Relaxed point defects in Bi4GeS7 (P-3m1)

Each is one defect in a periodic cell, named by the atoms that it adds and removes. Nearby atoms may have rearranged, and its site needn't be the most stable one. Unless it was free, the lattice is the bulk crystal's, which may come from another functional.

Ti in place of one Ge atom (Bi28Ge6S49Ti, atomic moments summing to 1.6 μB), relaxed in HSE06:
84
Lattice="7.9678 6.9003 0 9.9598 -3.4502 0 1.992 3.4502 -21.8747" pbc="T T T"
Ge 5.99 3.427 -21.872
Ge 9.988 3.431 -21.853
Ge 13.962 3.466 -21.865
Ge 15.933 6.929 -21.871
S 9.991 1.127 -20.464
S 9.979 8.098 -20.46
S 3.914 4.574 -20.441
S 7.966 4.569 -20.403
S 11.942 4.579 -20.404
S 15.903 4.593 -20.405
S 13.962 8.044 -20.414
Bi 3.97 2.291 -18.56
Bi 11.97 2.292 -18.566
Bi 17.932 5.758 -18.56
Bi 7.96 2.314 -18.52
Bi 9.965 5.735 -18.528
Bi 13.951 5.737 -18.527
Bi 5.993 5.751 -18.547
S 11.945 -0.028 -17.13
S 5.981 3.425 -17.123
S 13.948 3.419 -17.12
S 9.964 3.46 -17.12
S 7.947 6.887 -17.131
S 11.941 6.884 -17.115
S 15.95 6.868 -17.119
S 5.974 1.164 -14.224
S 9.957 1.167 -14.225
S 13.939 1.163 -14.226
S 7.963 4.616 -14.224
S 11.951 4.614 -14.224
S 15.932 4.615 -14.222
S 9.955 8.064 -14.223
Bi 3.981 2.304 -12.796
Bi 7.965 2.304 -12.793
Bi 11.947 2.304 -12.796
Bi 5.972 5.751 -12.796
Bi 9.957 5.752 -12.795
Bi 13.94 5.753 -12.794
Bi 17.924 5.755 -12.796
S 7.967 0.001 -10.94
S 11.95 -0.001 -10.939
S 5.974 3.45 -10.941
S 9.958 3.45 -10.941
S 13.943 3.451 -10.939
S 7.966 6.9 -10.942
S 11.949 6.899 -10.94
Bi 1.994 1.147 -9.084
Bi 5.977 1.148 -9.086
Bi 9.962 1.148 -9.085
Bi 13.944 1.146 -9.085
Bi 7.969 4.593 -9.084
Bi 11.951 4.595 -9.087
Bi 15.936 4.597 -9.084
S 9.961 -1.163 -7.657
S 3.984 2.284 -7.657
S 7.967 2.283 -7.655
S 11.954 2.283 -7.656
S 5.977 5.736 -7.656
S 9.959 5.733 -7.656
S 13.941 5.737 -7.658
S 3.965 0.025 -4.758
S 7.969 0.012 -4.762
S 11.963 0.014 -4.751
S 9.957 3.437 -4.762
S 5.964 3.474 -4.767
S 13.935 3.479 -4.76
S 7.971 6.932 -4.751
Bi 5.968 1.164 -3.352
Bi 9.961 1.166 -3.351
Bi 11.964 4.591 -3.359
Bi 1.984 1.14 -3.313
Bi 13.928 1.149 -3.344
Bi 7.956 4.608 -3.323
Bi 15.951 4.617 -3.32
S 5.951 -1.145 -1.472
S 4.004 2.322 -1.474
S 7.957 2.329 -1.476
S 11.945 2.309 -1.476
S 9.939 -1.2 -1.424
S 16.009 2.309 -1.434
S 9.914 5.768 -1.425
Ti 0.001 0.001 -0.003
Ge 5.991 3.458 -0.04
Ge 9.939 3.477 -0.021

Nb in place of one Bi atom (Bi27Ge7NbS49, charge +2), loosely relaxed in r2SCAN+rVV10:
84
Lattice="7.9678 6.9003 0 9.9598 -3.4502 0 1.992 3.4502 -21.8747" pbc="T T T"
Ge 13.894 3.374 -21.85
Ge 11.9 0.034 -21.818
Ge 10.052 3.445 -21.836
Ge 7.963 6.892 -21.805
S 9.945 8.041 -20.376
S 7.965 4.634 -20.343
S 15.968 4.59 -20.339
S 13.921 8.038 -20.26
S 10.216 1.27 -20.215
S 11.959 4.315 -20.213
S 3.744 4.737 -20.216
Nb 11.983 2.273 -18.592
Bi 4.026 2.308 -18.474
Bi 7.978 2.267 -18.498
Bi 5.994 5.712 -18.502
Bi 9.987 5.749 -18.477
Bi 13.924 5.751 -18.493
Bi 17.9 5.764 -18.495
S 11.928 0.278 -17.206
S 10.188 3.304 -17.24
S 13.717 3.282 -17.219
S 7.977 6.884 -17.063
S 6.037 3.425 -17.037
S 11.965 6.94 -17.036
S 15.911 6.866 -17.047
S 5.973 1.164 -14.283
S 9.953 1.165 -14.3
S 13.94 1.16 -14.306
S 7.979 4.608 -14.297
S 11.946 4.612 -14.305
S 15.917 4.601 -14.302
S 9.952 8.08 -14.299
Bi 3.978 2.306 -12.825
Bi 7.964 2.302 -12.822
Bi 11.948 2.303 -12.838
Bi 5.973 5.748 -12.832
Bi 9.957 5.759 -12.83
Bi 13.936 5.75 -12.825
Bi 17.916 5.755 -12.832
S 7.964 -0.002 -10.954
S 11.945 0.001 -10.961
S 5.974 3.449 -10.954
S 13.94 3.448 -10.956
S 9.962 3.452 -10.958
S 7.963 6.9 -10.96
S 11.949 6.9 -10.953
Bi 1.99 1.147 -9.086
Bi 5.975 1.146 -9.084
Bi 9.959 1.142 -9.084
Bi 13.942 1.143 -9.083
Bi 7.965 4.596 -9.084
Bi 11.95 4.596 -9.082
Bi 15.935 4.596 -9.083
S 9.956 -1.165 -7.613
S 3.982 2.286 -7.616
S 7.967 2.288 -7.618
S 11.95 2.286 -7.613
S 5.972 5.734 -7.616
S 9.957 5.74 -7.615
S 13.943 5.736 -7.614
S 3.997 0.03 -4.822
S 7.972 0.044 -4.83
S 11.962 0.007 -4.83
S 5.986 3.456 -4.827
S 9.948 3.487 -4.83
S 13.949 3.46 -4.83
S 7.946 6.917 -4.829
Bi 13.948 1.144 -3.386
Bi 2.003 1.173 -3.405
Bi 5.98 1.171 -3.376
Bi 9.939 1.162 -3.403
Bi 7.959 4.605 -3.388
Bi 11.952 4.606 -3.398
Bi 15.937 4.595 -3.411
S 5.943 -1.126 -1.393
S 9.965 -1.115 -1.44
S 3.947 2.271 -1.434
S 8.028 2.304 -1.425
S 12.016 2.317 -1.422
S 15.912 2.371 -1.426
S 9.974 5.716 -1.401
Ge 4.14 -0.036 -0.061
Ge 13.856 3.305 -0.063
Ge 9.883 3.592 -0.045

Nb in place of one Bi atom (Bi27Ge7NbS49, atomic moments summing to 1.6 μB), loosely relaxed in r2SCAN+rVV10:
84
Lattice="7.9678 6.9003 0 9.9598 -3.4502 0 1.992 3.4502 -21.8747" pbc="T T T"
Ge 13.861 3.358 -21.805
Ge 11.99 7.159 -21.84
Ge 11.934 0.11 -21.7
Ge 10.046 3.534 -21.746
S 8.077 4.595 -20.359
S 15.913 4.599 -20.35
S 13.861 8.018 -20.354
S 9.985 8.104 -20.384
S 10.211 1.258 -20.213
S 11.928 4.336 -20.238
S 3.715 4.703 -20.232
Nb 11.943 2.281 -18.555
Bi 7.992 2.318 -18.47
Bi 5.968 5.734 -18.492
Bi 13.931 5.734 -18.467
Bi 17.933 5.791 -18.458
Bi 3.962 2.311 -18.421
Bi 9.971 5.711 -18.433
S 10.079 3.336 -17.152
S 13.798 3.317 -17.211
S 11.925 0.184 -17.132
S 6.027 3.451 -17.016
S 7.939 6.876 -17.034
S 11.962 6.91 -16.992
S 15.919 6.885 -17.027
S 5.976 1.169 -14.272
S 9.953 1.167 -14.283
S 13.942 1.163 -14.288
S 7.974 4.612 -14.28
S 11.948 4.614 -14.291
S 15.918 4.608 -14.288
S 9.951 8.075 -14.285
Bi 3.979 2.305 -12.829
Bi 7.967 2.304 -12.821
Bi 11.948 2.306 -12.837
Bi 5.972 5.754 -12.833
Bi 9.957 5.754 -12.831
Bi 13.935 5.75 -12.83
Bi 17.918 5.753 -12.835
S 7.963 -0.001 -10.957
S 11.943 -0.002 -10.968
S 5.969 3.448 -10.959
S 13.938 3.447 -10.964
S 9.965 3.451 -10.963
S 7.966 6.897 -10.966
S 11.95 6.899 -10.959
Bi 1.988 1.141 -9.097
Bi 5.973 1.142 -9.088
Bi 9.957 1.142 -9.089
Bi 13.944 1.144 -9.087
Bi 7.967 4.594 -9.095
Bi 11.949 4.596 -9.087
Bi 15.934 4.593 -9.097
S 9.956 -1.171 -7.644
S 3.978 2.283 -7.638
S 7.966 2.283 -7.641
S 11.95 2.285 -7.636
S 5.977 5.73 -7.643
S 9.953 5.734 -7.639
S 13.946 5.729 -7.636
S 3.961 0.026 -4.85
S 8.007 0 -4.836
S 11.92 0.012 -4.844
S 6.005 3.478 -4.845
S 9.923 3.464 -4.848
S 14.003 3.476 -4.839
S 7.943 6.921 -4.821
Bi 9.934 1.142 -3.382
Bi 2.006 1.199 -3.385
Bi 5.976 1.16 -3.364
Bi 13.97 1.161 -3.37
Bi 7.967 4.581 -3.376
Bi 11.961 4.616 -3.401
Bi 15.961 4.584 -3.373
S 5.876 -1.108 -1.496
S 10.011 -1.102 -1.469
S 4.009 2.26 -1.501
S 7.918 2.304 -1.486
S 12.035 2.322 -1.464
S 15.853 2.27 -1.485
S 10.059 5.723 -1.459
Ge 4.143 -0.089 -0.127
Ge 13.834 3.213 -0.047
Ge 6.034 3.437 -0.009

Nb in place of one Bi atom (Bi27Ge7NbS49, charge -2), relaxed in r2SCAN+rVV10:
84
Lattice="7.9678 6.9003 0 9.9598 -3.4502 0 1.992 3.4502 -21.8747" pbc="T T T"
Ge 11.941 0.037 -21.829
Ge 13.903 3.37 -21.809
Ge 10.062 3.463 -21.803
Ge 7.989 6.923 -21.839
S 7.992 4.625 -20.351
S 15.979 4.616 -20.366
S 9.963 8.058 -20.41
S 10.237 1.254 -20.268
S 11.948 4.316 -20.28
S 3.71 4.694 -20.284
S 13.906 8.022 -20.332
Bi 8.03 2.286 -18.554
Nb 12.005 2.288 -18.582
Bi 3.984 2.296 -18.488
Bi 5.952 5.695 -18.527
Bi 9.978 5.718 -18.519
Bi 13.927 5.745 -18.545
Bi 17.923 5.768 -18.525
S 10.186 3.299 -17.266
S 11.949 0.233 -17.242
S 13.726 3.326 -17.236
S 6.06 3.438 -17.095
S 7.978 6.857 -17.129
S 11.98 6.921 -17.07
S 15.921 6.882 -17.103
S 5.964 1.168 -14.269
S 9.95 1.155 -14.29
S 13.932 1.155 -14.294
S 7.967 4.604 -14.282
S 11.942 4.603 -14.287
S 15.898 4.602 -14.292
S 9.951 8.065 -14.284
Bi 17.918 5.757 -12.852
Bi 3.978 2.305 -12.819
Bi 7.966 2.307 -12.832
Bi 11.953 2.3 -12.836
Bi 13.932 5.748 -12.827
Bi 5.965 5.752 -12.843
Bi 9.958 5.755 -12.832
S 7.967 -0.01 -10.952
S 11.934 -0.001 -10.961
S 5.966 3.446 -10.952
S 9.968 3.449 -10.953
S 13.934 3.451 -10.954
S 7.963 6.887 -10.962
S 11.936 6.904 -10.954
Bi 1.977 1.141 -9.079
Bi 5.974 1.137 -9.08
Bi 9.949 1.144 -9.086
Bi 13.94 1.135 -9.07
Bi 7.958 4.593 -9.091
Bi 11.949 4.59 -9.068
Bi 15.931 4.588 -9.089
S 9.951 -1.157 -7.627
S 3.981 2.28 -7.626
S 7.96 2.283 -7.632
S 11.947 2.289 -7.623
S 5.98 5.727 -7.63
S 9.949 5.745 -7.627
S 13.955 5.727 -7.623
S 3.991 0.025 -4.768
S 7.98 0.033 -4.777
S 11.919 0.022 -4.776
S 5.982 3.454 -4.775
S 9.916 3.503 -4.78
S 13.975 3.464 -4.764
S 7.91 6.945 -4.769
Bi 2.005 1.196 -3.352
Bi 11.958 4.608 -3.352
Bi 5.981 1.182 -3.299
Bi 9.934 1.175 -3.33
Bi 13.96 1.156 -3.324
Bi 7.954 4.62 -3.319
Bi 15.956 4.619 -3.319
S 5.901 -1.118 -1.427
S 9.997 -1.086 -1.441
S 3.969 2.255 -1.449
S 7.981 2.347 -1.444
S 12.016 2.31 -1.424
S 15.862 2.335 -1.439
S 10.008 5.719 -1.421
Ge 4.143 -0.071 -0.072
Ge 13.841 3.29 -0.018
Ge 9.941 3.622 -0.037

Nb in place of one Bi atom (Bi27Ge7NbS49, charge -1, atomic moments summing to 1 μB), relaxed in r2SCAN+rVV10:
84
Lattice="7.9678 6.9003 0 9.9598 -3.4502 0 1.992 3.4502 -21.8747" pbc="T T T"
Ge 8.009 6.882 -21.861
Ge 11.965 7.113 -21.853
Ge 11.943 0.093 -21.75
Ge 13.876 3.371 -21.807
Ge 10.037 3.507 -21.774
S 8.049 4.6 -20.374
S 15.933 4.606 -20.364
S 13.873 8.026 -20.361
S 9.988 8.073 -20.396
S 10.202 1.246 -20.257
S 11.934 4.361 -20.278
S 3.742 4.696 -20.262
Nb 11.967 2.288 -18.582
Bi 3.975 2.31 -18.46
Bi 8.002 2.293 -18.509
Bi 5.969 5.722 -18.507
Bi 9.976 5.713 -18.482
Bi 13.93 5.726 -18.493
Bi 17.938 5.779 -18.492
S 11.936 0.184 -17.179
S 10.094 3.338 -17.211
S 13.799 3.328 -17.223
S 6.035 3.443 -17.051
S 7.96 6.869 -17.075
S 15.928 6.875 -17.058
S 11.96 6.914 -17.028
S 5.974 1.164 -14.272
S 9.946 1.164 -14.284
S 13.943 1.158 -14.286
S 7.971 4.61 -14.279
S 11.945 4.613 -14.288
S 15.918 4.606 -14.287
S 9.945 8.074 -14.284
Bi 3.976 2.305 -12.827
Bi 7.967 2.304 -12.819
Bi 11.945 2.304 -12.838
Bi 5.972 5.754 -12.831
Bi 9.956 5.758 -12.83
Bi 13.935 5.751 -12.826
Bi 17.919 5.755 -12.832
S 7.959 -0.001 -10.955
S 11.943 -0.002 -10.967
S 5.966 3.448 -10.956
S 13.937 3.444 -10.961
S 9.965 3.452 -10.963
S 7.963 6.898 -10.962
S 11.951 6.897 -10.957
Bi 1.987 1.142 -9.098
Bi 5.971 1.139 -9.086
Bi 9.956 1.141 -9.092
Bi 13.937 1.14 -9.087
Bi 7.966 4.594 -9.094
Bi 11.948 4.596 -9.089
Bi 15.934 4.592 -9.094
S 9.959 -1.169 -7.641
S 3.976 2.283 -7.634
S 7.967 2.284 -7.64
S 11.946 2.287 -7.633
S 5.975 5.73 -7.641
S 9.955 5.737 -7.637
S 13.946 5.729 -7.633
S 3.978 0.019 -4.812
S 7.999 0.013 -4.796
S 11.924 0.022 -4.801
S 5.994 3.475 -4.805
S 9.916 3.49 -4.809
S 13.985 3.462 -4.798
S 7.929 6.935 -4.785
Bi 2.006 1.194 -3.365
Bi 11.961 4.615 -3.375
Bi 5.978 1.166 -3.336
Bi 9.939 1.163 -3.35
Bi 13.965 1.156 -3.347
Bi 7.96 4.602 -3.34
Bi 15.952 4.597 -3.334
S 5.885 -1.1 -1.469
S 10.005 -1.104 -1.467
S 3.997 2.256 -1.477
S 7.938 2.322 -1.472
S 15.858 2.307 -1.459
S 12.029 2.31 -1.441
S 10.034 5.721 -1.446
Ge 4.119 -0.081 -0.097
Ge 13.853 3.234 -0.017

Nb in place of one Bi atom (Bi27Ge7NbS49, charge +1, atomic moments summing to 0.9 μB), loosely relaxed in r2SCAN+rVV10:
84
Lattice="7.9678 6.9003 0 9.9598 -3.4502 0 1.992 3.4502 -21.8747" pbc="T T T"
Ge 11.921 0.055 -21.779
Ge 13.895 3.366 -21.834
Ge 10.073 3.478 -21.814
Ge 7.975 6.895 -21.817
S 7.994 4.622 -20.363
S 9.955 8.067 -20.385
S 15.962 4.591 -20.349
S 13.896 7.996 -20.298
S 10.202 1.244 -20.233
S 11.942 4.34 -20.236
S 3.744 4.704 -20.237
Nb 11.967 2.284 -18.595
Bi 3.986 2.316 -18.456
Bi 7.977 2.276 -18.491
Bi 5.992 5.716 -18.497
Bi 9.982 5.724 -18.452
Bi 13.919 5.746 -18.497
Bi 17.926 5.78 -18.477
S 11.937 0.226 -17.175
S 10.114 3.312 -17.233
S 13.753 3.277 -17.24
S 7.961 6.869 -17.058
S 15.91 6.874 -17.051
S 6.03 3.431 -17.033
S 11.959 6.918 -17.027
S 5.974 1.163 -14.281
S 9.947 1.165 -14.289
S 13.945 1.16 -14.294
S 7.976 4.607 -14.293
S 11.945 4.612 -14.296
S 15.917 4.604 -14.296
S 9.952 8.072 -14.291
Bi 3.978 2.306 -12.833
Bi 7.965 2.305 -12.826
Bi 11.946 2.303 -12.845
Bi 5.973 5.75 -12.839
Bi 13.934 5.748 -12.833
Bi 9.955 5.753 -12.837
Bi 17.918 5.754 -12.842
S 7.963 -0.005 -10.953
S 11.941 -0.002 -10.963
S 5.97 3.449 -10.953
S 13.94 3.444 -10.959
S 9.964 3.452 -10.959
S 7.965 6.9 -10.96
S 11.949 6.9 -10.954
Bi 1.989 1.144 -9.085
Bi 5.974 1.145 -9.079
Bi 9.958 1.146 -9.082
Bi 13.942 1.142 -9.081
Bi 7.966 4.594 -9.085
Bi 11.95 4.594 -9.08
Bi 15.934 4.59 -9.083
S 9.954 -1.165 -7.63
S 3.98 2.284 -7.626
S 7.967 2.287 -7.628
S 11.949 2.285 -7.623
S 5.974 5.727 -7.628
S 9.956 5.738 -7.628
S 13.944 5.733 -7.624
S 3.988 0.035 -4.814
S 7.977 0.021 -4.82
S 11.951 -0.004 -4.819
S 5.995 3.452 -4.812
S 9.937 3.487 -4.826
S 13.968 3.453 -4.821
S 7.946 6.91 -4.809
Bi 13.96 1.148 -3.373
Bi 2.004 1.174 -3.389
Bi 5.988 1.163 -3.363
Bi 9.94 1.154 -3.391
Bi 7.963 4.596 -3.372
Bi 11.953 4.607 -3.392
Bi 15.943 4.583 -3.387
S 9.97 -1.091 -1.459
S 3.967 2.25 -1.45
S 15.88 2.33 -1.453
S 5.923 -1.126 -1.42
S 8.007 2.296 -1.445
S 12.017 2.319 -1.441
S 10.01 5.697 -1.429
Ge 4.149 -0.05 -0.07
Ge 13.848 3.284 -0.05
Ge 9.918 3.622 -0.025

Nb in place of one Bi atom (Bi27Ge7NbS49, charge +2), relaxed in HSE06:
84
Lattice="7.9678 6.9003 0 9.9598 -3.4502 0 1.992 3.4502 -21.8747" pbc="T T T"
Ge 13.791 3.356 -21.839
Ge 19.727 6.819 -21.663
Ge 7.837 6.875 -21.638
S 9.91 8.095 -20.386
S 11.954 4.312 -20.25
S 16.075 4.569 -20.295
S 7.933 4.809 -20.27
S 10.277 1.139 -20.174
S 13.769 7.994 -20.216
S 3.733 4.743 -20.139
Nb 12.032 2.178 -18.561
Bi 7.984 2.259 -18.575
Bi 4.061 2.259 -18.48
Bi 6.004 5.705 -18.472
Bi 9.926 5.722 -18.466
Bi 13.882 5.761 -18.485
Bi 17.904 5.767 -18.464
S 10.103 3.287 -17.335
S 11.919 0.322 -17.171
S 13.629 3.297 -17.227
S 6.106 3.375 -17.1
S 15.894 6.926 -17.113
S 7.987 6.836 -17.049
S 12.006 6.917 -17.048
S 9.953 1.167 -14.253
S 13.95 1.165 -14.263
S 11.943 4.62 -14.26
S 15.924 4.613 -14.264
S 9.959 8.079 -14.258
S 5.978 1.169 -14.24
S 7.973 4.61 -14.25
Bi 3.979 2.31 -12.816
Bi 7.967 2.307 -12.808
Bi 11.95 2.309 -12.826
Bi 5.974 5.759 -12.82
Bi 9.956 5.757 -12.816
Bi 13.937 5.753 -12.816
Bi 17.921 5.758 -12.819
S 7.968 -0.004 -10.965
S 11.944 0.006 -10.976
S 5.974 3.456 -10.961
S 9.968 3.456 -10.974
S 13.944 3.452 -10.969
S 7.967 6.906 -10.969
S 11.951 6.904 -10.966
Bi 1.992 1.152 -9.122
Bi 5.977 1.15 -9.12
Bi 9.959 1.152 -9.119
Bi 13.943 1.153 -9.119
Bi 7.969 4.602 -9.124
Bi 11.952 4.6 -9.115
Bi 15.935 4.598 -9.119
S 9.959 -1.158 -7.677
S 3.99 2.29 -7.686
S 7.966 2.294 -7.686
S 11.947 2.292 -7.67
S 5.977 5.73 -7.684
S 9.963 5.749 -7.68
S 13.944 5.736 -7.675
S 12.056 -0.015 -4.8
S 4.033 0.053 -4.771
S 7.951 0.057 -4.798
S 14.007 3.4 -4.783
S 9.856 3.551 -4.804
S 7.923 6.893 -4.771
S 6.004 3.459 -4.744
Bi 13.959 1.123 -3.357
Bi 2.054 1.203 -3.395
Bi 9.919 1.177 -3.416
Bi 7.966 4.631 -3.393
Bi 11.96 4.612 -3.404
Bi 15.923 4.578 -3.393
Bi 6.009 1.151 -3.33
S 5.834 -1.176 -1.457
S 10.003 -0.98 -1.459
S 8.168 2.192 -1.462
S 3.888 2.163 -1.433
S 12.025 2.352 -1.407
S 15.827 2.516 -1.375
S 10.12 5.659 -1.439
Ge 4.016 -0.092 -0.202
Ge 8.237 0.148 -0.063
Ge 13.884 3.364 -0.13
Ge 10.01 3.573 -0.055

Nb in place of one Bi atom (Bi27Ge7NbS49, charge +1, atomic moments summing to 0.8 μB), relaxed in HSE06:
84
Lattice="7.9678 6.9003 0 9.9598 -3.4502 0 1.992 3.4502 -21.8747" pbc="T T T"
Ge 13.705 3.465 -21.81
Ge 7.797 6.78 -21.845
Ge 12.07 7.16 -21.811
Ge 11.981 0.021 -21.556
S 15.968 4.589 -20.383
S 7.957 4.756 -20.309
S 13.782 7.939 -20.274
S 10.081 8.207 -20.323
S 10.28 1.169 -20.194
S 11.995 4.318 -20.235
S 3.741 4.662 -20.225
Nb 12.006 2.269 -18.63
Bi 7.99 2.296 -18.547
Bi 6.03 5.685 -18.495
Bi 9.935 5.736 -18.474
Bi 13.874 5.712 -18.491
Bi 17.951 5.843 -18.477
Bi 3.961 2.293 -18.424
S 10.094 3.31 -17.326
S 11.916 0.231 -17.171
S 13.703 3.241 -17.237
S 6.152 3.44 -17.073
S 7.979 6.84 -17.077
S 15.913 6.946 -17.123
S 11.953 6.889 -17.038
S 5.971 1.163 -14.232
S 9.949 1.164 -14.235
S 13.95 1.152 -14.246
S 7.976 4.606 -14.227
S 11.942 4.607 -14.24
S 15.922 4.606 -14.247
S 9.951 8.067 -14.238
Bi 3.979 2.299 -12.803
Bi 7.964 2.295 -12.799
Bi 11.949 2.295 -12.814
Bi 5.967 5.748 -12.814
Bi 9.956 5.75 -12.805
Bi 13.935 5.745 -12.81
Bi 17.92 5.753 -12.813
S 7.962 -0.008 -10.954
S 11.942 -0.004 -10.963
S 5.964 3.447 -10.955
S 9.965 3.441 -10.962
S 13.938 3.442 -10.963
S 7.964 6.899 -10.956
S 11.955 6.896 -10.952
Bi 1.988 1.144 -9.115
Bi 5.973 1.14 -9.106
Bi 9.956 1.138 -9.107
Bi 13.941 1.14 -9.105
Bi 7.965 4.593 -9.113
Bi 11.953 4.591 -9.107
Bi 15.928 4.591 -9.115
S 9.951 -1.18 -7.684
S 3.985 2.282 -7.673
S 7.97 2.282 -7.679
S 11.945 2.282 -7.669
S 5.976 5.727 -7.682
S 9.953 5.734 -7.688
S 13.938 5.731 -7.672
S 11.922 -0.057 -4.815
S 3.887 0.014 -4.784
S 8.001 -0.029 -4.816
S 6.074 3.541 -4.756
S 13.995 3.458 -4.797
S 9.905 3.554 -4.775
S 7.959 6.9 -4.735
Bi 9.936 1.115 -3.411
Bi 1.989 1.189 -3.399
Bi 6.014 1.162 -3.363
Bi 13.986 1.176 -3.371
Bi 11.927 4.63 -3.384
Bi 15.904 4.581 -3.36
Bi 7.985 4.613 -3.325
S 5.966 -1.027 -1.49
S 9.892 -0.944 -1.46
S 4.104 2.208 -1.462
S 7.914 2.16 -1.519
S 15.748 2.284 -1.495
S 12.011 2.276 -1.424
S 10.199 5.73 -1.392
Ge 4.134 -0.016 -0.184
Ge 8.024 0.11 -0.145
Ge 13.898 3.116 -0.069

Nb in place of one Bi atom (Bi27Ge7NbS49, atomic moments summing to 1.6 μB), relaxed in HSE06:
84
Lattice="7.9678 6.9003 0 9.9598 -3.4502 0 1.992 3.4502 -21.8747" pbc="T T T"
Ge 13.739 3.378 -21.816
Ge 12.03 7.218 -21.776
Ge 9.96 3.56 -21.703
Ge 11.967 0.105 -21.635
S 13.837 7.999 -20.352
S 10.107 8.191 -20.366
S 11.934 4.343 -20.27
S 8.166 4.495 -20.336
S 3.695 4.689 -20.295
S 15.826 4.727 -20.3
S 10.218 1.235 -20.237
Nb 11.948 2.279 -18.608
Bi 8.028 2.362 -18.459
Bi 5.975 5.728 -18.533
Bi 13.943 5.744 -18.486
Bi 17.887 5.827 -18.5
Bi 3.931 2.314 -18.424
Bi 9.96 5.736 -18.443
S 13.849 3.294 -17.285
S 11.9 0.188 -17.19
S 10.089 3.378 -17.19
S 6.086 3.52 -17.068
S 7.911 6.875 -17.128
S 15.936 6.863 -17.056
S 11.896 6.96 -17.017
S 5.977 1.17 -14.231
S 9.946 1.165 -14.229
S 13.946 1.16 -14.239
S 7.974 4.615 -14.224
S 11.953 4.616 -14.236
S 15.925 4.604 -14.23
S 9.94 8.073 -14.227
Bi 3.978 2.308 -12.805
Bi 7.964 2.302 -12.796
Bi 11.948 2.3 -12.816
Bi 5.969 5.748 -12.81
Bi 9.956 5.753 -12.807
Bi 13.936 5.752 -12.808
Bi 17.919 5.756 -12.808
S 11.947 0.001 -10.957
S 9.968 3.449 -10.953
S 13.935 3.448 -10.956
S 7.967 6.894 -10.952
S 7.961 0.004 -10.941
S 5.963 3.444 -10.947
S 11.954 6.9 -10.948
Bi 1.99 1.146 -9.104
Bi 5.975 1.145 -9.094
Bi 9.959 1.144 -9.097
Bi 13.943 1.143 -9.098
Bi 7.966 4.592 -9.102
Bi 11.953 4.593 -9.096
Bi 15.931 4.594 -9.105
S 9.954 -1.173 -7.682
S 3.977 2.288 -7.666
S 7.97 2.276 -7.67
S 11.953 2.287 -7.665
S 5.978 5.732 -7.678
S 9.95 5.736 -7.678
S 13.945 5.732 -7.67
S 8.039 -0.09 -4.763
S 3.942 0.005 -4.821
S 11.861 0.008 -4.815
S 6.052 3.508 -4.806
S 9.925 3.465 -4.79
S 14.06 3.488 -4.766
S 7.936 6.914 -4.747
Bi 5.966 1.131 -3.382
Bi 9.964 1.103 -3.36
Bi 1.991 1.198 -3.39
Bi 13.985 1.171 -3.372
Bi 7.979 4.558 -3.383
Bi 11.964 4.626 -3.378
Bi 15.962 4.583 -3.321
S 5.868 -1.058 -1.543
S 10.094 -1.068 -1.509
S 15.781 2.108 -1.478
S 4.082 2.241 -1.528
S 7.788 2.289 -1.477
S 12.056 2.289 -1.496
S 10.159 5.761 -1.455
Ge 4.107 -0.084 -0.196
Ge 5.984 3.367 -0.214
Ge 13.817 3.141 -0.029

Mn in place of one Bi atom (Bi27Ge7MnS49, charge +4, atomic moments summing to 3.7 μB), relaxed in r2SCAN+rVV10:
84
Lattice="7.9678 6.9003 0 9.9598 -3.4502 0 1.992 3.4502 -21.8747" pbc="T T T"
Ge 9.822 3.462 -21.805
Ge 9.831 10.199 -21.807
Ge 6.254 3.27 -21.68
Ge 7.896 7.164 -21.675
Ge 16.08 6.951 -21.579
S 9.775 8.168 -20.372
S 9.967 1.097 -20.345
S 13.733 1.531 -20.251
S 12.19 4.226 -20.262
S 8.033 4.544 -20.312
S 14.308 8.106 -20.285
S 16.132 4.809 -20.211
Mn 12.249 2.446 -18.647
Bi 4.074 2.427 -18.479
Bi 6.022 5.812 -18.434
Bi 10.066 5.773 -18.446
Bi 8.115 2.333 -18.35
Bi 14.027 5.801 -18.326
Bi 18.031 5.831 -18.337
S 12.178 0.424 -17.32
S 10.485 3.402 -17.33
S 13.923 3.433 -17.108
S 6.003 3.516 -17.015
S 8.125 6.804 -16.995
S 11.974 7.086 -17.015
S 15.962 6.919 -16.896
S 5.964 1.18 -14.328
S 9.939 1.173 -14.334
S 13.91 1.158 -14.315
S 7.968 4.6 -14.332
S 11.938 4.636 -14.341
S 15.888 4.59 -14.34
S 9.939 8.079 -14.333
Bi 3.956 2.309 -12.855
Bi 7.952 2.312 -12.858
Bi 11.927 2.313 -12.863
Bi 5.944 5.75 -12.857
Bi 9.939 5.753 -12.871
Bi 13.912 5.756 -12.866
Bi 17.906 5.753 -12.869
S 7.965 -0.009 -10.993
S 11.922 0.005 -11.026
S 5.955 3.429 -10.988
S 13.94 3.449 -11.016
S 9.94 3.457 -11.001
S 7.958 6.91 -11.002
S 11.932 6.897 -10.983
Bi 1.973 1.143 -9.125
Bi 5.957 1.132 -9.119
Bi 9.938 1.139 -9.112
Bi 13.932 1.136 -9.11
Bi 7.951 4.59 -9.131
Bi 11.932 4.585 -9.115
Bi 15.915 4.58 -9.115
S 3.987 2.28 -7.661
S 7.957 2.288 -7.655
S 5.96 5.718 -7.653
S 9.956 5.738 -7.666
S 9.926 -1.163 -7.645
S 11.936 2.267 -7.645
S 13.921 5.71 -7.647
S 13.936 3.398 -4.869
S 10.021 3.499 -4.861
S 12.009 -0.082 -4.792
S 3.942 -0.046 -4.77
S 7.767 0.069 -4.841
S 5.889 3.46 -4.784
S 7.923 6.973 -4.833
Bi 15.845 4.552 -3.492
Bi 5.933 1.17 -3.38
Bi 9.9 1.171 -3.418
Bi 7.952 4.602 -3.383
Bi 11.908 4.587 -3.395
Bi 13.884 1.108 -3.301
Bi 1.929 1.165 -3.329
S 9.903 -1.081 -1.488
S 8.067 2.302 -1.508
S 16.062 2.318 -1.469
S 9.97 5.444 -1.417
S 5.997 -1.019 -1.341
S 11.699 2.02 -1.301
S 3.513 2.554 -1.166
Ge 9.857 3.359 -0.169
Ge 11.526 -0.161 -0.146
